Relaxed surfaces of Ta5Nb2W5 (C2/m)

Miller indices refer to the conventional cell with roughly a = 9.8 Å, b = 4.6 Å, c = 9.8 Å, beta = 109.3°. A slab's termination, or an adsorbate's site, needn't be the most stable one. Unless it was free, the lattice is the bulk crystal's, which may come from another functional.

A (001) slab (2 Nb, 5 Ta and 5 W atoms), relaxed in RPBE with the first 6 atoms held:
12
Lattice="4.6105 0 0 -2.3052 4.9009 0 0 0 21.8758" pbc="T T F"
Ta 2.305 1.666 6.299
Ta 2.305 4.846 6.25
W 0 3.297 6.367
Ta 0 1.642 8.542
Nb 2.305 3.288 8.575
W 0 4.878 8.567
Ta 0 0.005 10.867
W 2.305 1.65 10.867
W 0 3.242 10.899
W 0 4.895 12.991
Ta 2.305 3.272 13.141
Nb 0 1.598 13.182

A (001) slab with F added as an adsorbate (1 F, 6 Nb, 15 Ta and 15 W atoms), relaxed in RPBE with the first 18 atoms held:
37
Lattice="-6.9157 4.9009 0 -6.9157 -4.9009 0 0 0 21.8758" pbc="T T F"
Ta -9.221 -3.235 6.299
Ta -4.61 -3.235 6.299
Ta -9.221 -0.055 6.25
Ta -4.61 -0.055 6.25
Ta -6.916 1.666 6.299
Ta -6.916 4.846 6.25
W -11.526 -1.604 6.367
W -6.916 -1.604 6.367
W -2.305 -1.604 6.367
Ta -6.916 -3.259 8.542
Ta -9.221 1.642 8.542
Ta -4.61 1.642 8.542
Nb -9.221 -1.612 8.575
Nb -4.61 -1.612 8.575
W -11.526 -0.023 8.567
W -6.916 -0.023 8.567
W -2.305 -0.023 8.567
Nb -6.916 3.288 8.575
Ta -6.913 -4.895 10.849
W -9.23 -3.251 10.881
W -4.615 -3.25 10.865
W -6.934 -1.656 10.904
Ta -9.213 0.006 10.858
Ta -4.622 0.007 10.862
W -6.904 1.645 10.865
W -9.217 3.241 10.901
W -4.599 3.239 10.904
W -11.551 0.022 12.95
W -2.275 -0.066 12.95
W -6.921 -0.016 12.992
Ta -4.626 -1.616 13.126
Ta -6.907 3.257 13.125
Nb -6.906 -3.306 13.163
Ta -9.246 -1.622 13.241
Nb -9.21 1.565 13.161
Nb -4.623 1.573 13.239
F -10.208 -2.504 14.863

A (001) slab with F added as an adsorbate (1 F, 6 Nb, 15 Ta and 15 W atoms), relaxed in RPBE with the first 18 atoms held:
37
Lattice="-6.9157 4.9009 0 -6.9157 -4.9009 0 0 0 21.8758" pbc="T T F"
Nb -6.916 -3.298 6.215
Nb -9.221 1.603 6.215
Nb -4.61 1.603 6.215
Ta -9.221 -1.634 6.253
Ta -4.61 -1.634 6.253
Ta -6.916 3.267 6.253
W -11.526 0.001 6.4
W -6.916 0.001 6.4
W -2.305 0.001 6.4
W -9.221 -3.262 8.544
W -4.61 -3.262 8.544
W -6.916 -1.639 8.49
Ta -9.221 0 8.517
Ta -4.61 0 8.517
Ta 0 0 8.517
W -6.916 1.639 8.544
W -9.221 3.262 8.49
W -4.61 3.262 8.49
Nb -9.232 -1.608 10.801
Nb -4.61 -1.608 10.788
W -11.541 -0.018 10.837
W -6.907 -0.01 10.836
W -2.3 -0.015 10.847
Nb -6.91 3.295 10.798
Ta -6.928 -3.278 10.878
Ta -9.228 1.623 10.858
Ta -4.598 1.627 10.853
W -11.525 -1.617 13.03
W -2.343 -1.648 12.984
W -6.876 -1.542 12.983
Ta -4.611 -3.237 13.072
Ta -9.238 -0.083 13.134
Ta -4.603 -0.051 13.131
Ta -6.902 1.697 13.081
Ta -9.228 -3.205 13.17
Ta -6.924 4.806 13.211
F -8.009 -3.979 14.77

A (001) slab with F added as an adsorbate (1 F, 6 Nb, 15 Ta and 15 W atoms), relaxed in RPBE with the first 18 atoms held:
37
Lattice="-6.9157 4.9009 0 -6.9157 -4.9009 0 0 0 21.8758" pbc="T T F"
Ta -9.221 -3.235 6.299
Ta -4.61 -3.235 6.299
Ta -9.221 -0.055 6.25
Ta -4.61 -0.055 6.25
Ta -6.916 1.666 6.299
Ta -6.916 4.846 6.25
W -11.526 -1.604 6.367
W -6.916 -1.604 6.367
W -2.305 -1.604 6.367
Ta -6.916 -3.259 8.542
Ta -9.221 1.642 8.542
Ta -4.61 1.642 8.542
Nb -9.221 -1.612 8.575
Nb -4.61 -1.612 8.575
W -11.526 -0.023 8.567
W -6.916 -0.023 8.567
W -2.305 -0.023 8.567
Nb -6.916 3.288 8.575
W -4.61 -3.254 10.867
W -9.217 -3.249 10.858
W -6.892 -1.661 10.907
Ta -9.207 0.006 10.858
Ta -4.61 0.01 10.861
Ta -0.014 0.006 10.858
W -6.92 1.652 10.858
W -9.245 3.24 10.907
W -4.61 3.245 10.899
W -11.526 -0.02 12.938
W -6.919 0.001 12.963
W -2.302 0.001 12.963
Ta -9.216 -1.623 13.127
Nb -4.61 1.584 13.135
Ta -6.92 3.278 13.127
Nb -6.95 -3.302 13.172
Nb -9.186 1.599 13.172
Ta -4.61 -1.626 13.39
F -4.61 -1.95 15.286

A (31-3) slab (8 Nb, 20 Ta and 20 W atoms), relaxed in RPBE:
48
Lattice="8.4762 0 0 -3.7632 10.6793 0 0 0 21.9094" pbc="T T F"
Nb 3.705 5.282 7.438
Nb 2.858 0.027 7.475
Ta 7.515 2.641 7.491
Ta 6.574 5.352 7.518
Ta -0.04 7.945 7.484
Ta 2.847 8.054 7.538
Ta 4.715 10.657 7.509
W 5.665 0.074 7.637
W 1.885 2.646 7.641
W 4.693 2.664 7.649
W 0.94 5.284 7.647
W -2.801 8.021 7.619
W 0.937 1.336 9.79
Ta 3.755 1.32 9.812
W 6.607 1.314 9.789
Nb -0.036 3.976 9.78
Ta 2.824 4.011 9.808
W 5.651 3.979 9.788
Ta 4.68 6.647 9.752
Ta -0.929 6.679 9.815
W 1.885 6.668 9.78
Ta 0.935 9.322 9.779
W -1.887 9.365 9.768
Nb 3.781 9.357 9.813
Ta 0.007 0.006 12.097
W 5.631 0.011 12.121
W 1.886 2.64 12.141
Nb 4.694 2.648 12.096
Ta -0.937 2.683 12.13
Ta 0.927 5.326 12.095
W 6.589 5.337 12.13
Nb 0.035 8.029 12.129
W 2.824 8.026 12.121
Ta 5.651 7.993 12.102
W -0.939 10.669 12.119
Ta 3.795 5.358 12.157
W 6.572 1.252 14.272
W 2.799 3.984 14.291
W -0.942 6.721 14.263
W 3.781 9.341 14.26
W -1.887 9.359 14.268
Nb 0.903 1.298 14.435
Ta 3.76 1.348 14.4
Ta 5.628 3.951 14.372
Ta 0.038 4.06 14.425
Ta 1.901 6.653 14.392
Ta 0.96 9.364 14.419
Nb 4.77 6.723 14.471

A (31-3) slab with F added as an adsorbate (1 F, 8 Nb, 20 Ta and 20 W atoms), relaxed in RPBE with the first 24 atoms held:
49
Lattice="8.4762 0 0 -3.7632 10.6793 0 0 0 21.9094" pbc="T T F"
Nb 2.858 0.027 6.225
Ta 7.515 2.641 6.241
Nb 3.705 5.282 6.188
Ta -0.04 7.945 6.234
Ta 6.574 5.352 6.268
Ta 2.847 8.054 6.288
Ta 4.715 10.657 6.259
W 5.665 0.074 6.387
W 1.885 2.646 6.391
W 4.693 2.664 6.399
W 0.94 5.284 6.397
W -2.801 8.021 6.369
W 0.937 1.336 8.54
W 6.607 1.314 8.539
Nb -0.036 3.976 8.53
W 5.651 3.979 8.538
Ta 4.68 6.647 8.502
W 1.885 6.668 8.53
Ta 0.935 9.322 8.529
W -1.887 9.365 8.518
Ta 3.755 1.32 8.562
Ta 2.824 4.011 8.558
Ta -0.929 6.679 8.565
Nb 3.781 9.357 8.563
Ta 0.012 0.005 10.837
Nb 4.687 2.658 10.844
Ta 0.928 5.317 10.836
Ta 5.646 7.996 10.84
W 5.633 0.007 10.871
W 1.882 2.65 10.897
Ta -0.94 2.692 10.908
W 6.588 5.338 10.892
Ta 3.797 5.353 10.909
Nb 0.034 8.032 10.877
W 2.829 8.016 10.871
W -0.942 10.678 10.868
W 6.563 1.177 12.986
W -0.941 6.777 12.973
W 3.793 9.324 13.01
W -1.895 9.374 13.018
Ta 3.761 1.362 13.139
W 2.808 3.991 13.055
Ta 1.896 6.634 13.132
Nb 0.931 1.285 13.172
Ta 5.601 3.959 13.197
Ta 0.044 4.096 13.247
Nb 4.754 6.73 13.217
Ta 0.958 9.36 13.175
F 7.058 3.836 14.79

A (31-3) slab with F added as an adsorbate (1 F, 8 Nb, 20 Ta and 20 W atoms), relaxed in RPBE with the first 24 atoms held:
49
Lattice="8.4762 0 0 -3.7632 10.6793 0 0 0 21.9094" pbc="T T F"
Nb 2.858 0.027 6.225
Ta 7.515 2.641 6.241
Nb 3.705 5.282 6.188
Ta -0.04 7.945 6.234
Ta 6.574 5.352 6.268
Ta 2.847 8.054 6.288
Ta 4.715 10.657 6.259
W 5.665 0.074 6.387
W 1.885 2.646 6.391
W 4.693 2.664 6.399
W 0.94 5.284 6.397
W -2.801 8.021 6.369
W 0.937 1.336 8.54
W 6.607 1.314 8.539
Nb -0.036 3.976 8.53
W 5.651 3.979 8.538
Ta 4.68 6.647 8.502
W 1.885 6.668 8.53
Ta 0.935 9.322 8.529
W -1.887 9.365 8.518
Ta 3.755 1.32 8.562
Ta 2.824 4.011 8.558
Ta -0.929 6.679 8.565
Nb 3.781 9.357 8.563
Ta 0.004 0.015 10.842
Nb 4.703 2.646 10.841
Ta 0.928 5.329 10.831
Ta 5.643 7.999 10.846
W 5.633 0.011 10.867
W 1.884 2.647 10.894
Ta -0.944 2.687 10.883
W 6.587 5.339 10.893
Ta 3.805 5.357 10.925
Nb 0.038 8.027 10.879
W 2.833 8.03 10.88
W -0.94 10.671 10.87
W 6.58 1.269 13.029
W 2.744 3.97 13.008
W -0.893 6.733 12.979
W -1.914 9.362 13.005
W 3.778 9.359 13.019
Ta 3.792 1.351 13.129
Ta 1.899 6.678 13.131
Nb 0.914 1.3 13.188
Ta 5.632 3.938 13.219
Ta 0.034 4.042 13.164
Ta 0.953 9.371 13.173
Nb 4.783 6.754 13.283
F 5.129 5.218 14.823

A (31-3) slab with F added as an adsorbate (1 F, 8 Nb, 20 Ta and 20 W atoms), relaxed in RPBE with the first 24 atoms held:
49
Lattice="8.4762 0 0 -3.7632 10.6793 0 0 0 21.9094" pbc="T T F"
Nb 2.858 0.027 6.225
Ta 7.515 2.641 6.241
Nb 3.705 5.282 6.188
Ta -0.04 7.945 6.234
Ta 6.574 5.352 6.268
Ta 2.847 8.054 6.288
Ta 4.715 10.657 6.259
W 5.665 0.074 6.387
W 1.885 2.646 6.391
W 4.693 2.664 6.399
W 0.94 5.284 6.397
W -2.801 8.021 6.369
W 0.937 1.336 8.54
W 6.607 1.314 8.539
Nb -0.036 3.976 8.53
W 5.651 3.979 8.538
Ta 4.68 6.647 8.502
W 1.885 6.668 8.53
Ta 0.935 9.322 8.529
W -1.887 9.365 8.518
Ta 3.755 1.32 8.562
Ta 2.824 4.011 8.558
Ta -0.929 6.679 8.565
Nb 3.781 9.357 8.563
Ta 0.017 0.002 10.842
Nb 4.689 2.657 10.84
Ta 0.924 5.323 10.832
Ta 5.653 7.993 10.849
W 5.636 0.015 10.872
W 1.878 2.649 10.9
Ta -0.929 2.684 10.903
W -1.875 5.331 10.888
Ta 3.8 5.36 10.903
Nb 0.034 8.035 10.871
W 2.827 8.023 10.87
W -0.936 10.674 10.87
W 6.551 1.22 12.99
W 2.824 3.992 13.024
W -0.937 6.737 12.993
W 3.796 9.332 13.008
W -1.888 9.374 13.027
Ta 5.616 3.973 13.108
Ta 1.894 6.648 13.115
Nb 0.943 1.259 13.186
Ta 3.773 1.348 13.152
Nb 4.765 6.727 13.222
Ta 0.959 9.357 13.169
Ta 0.064 4.086 13.409
F -0.155 3.561 15.254
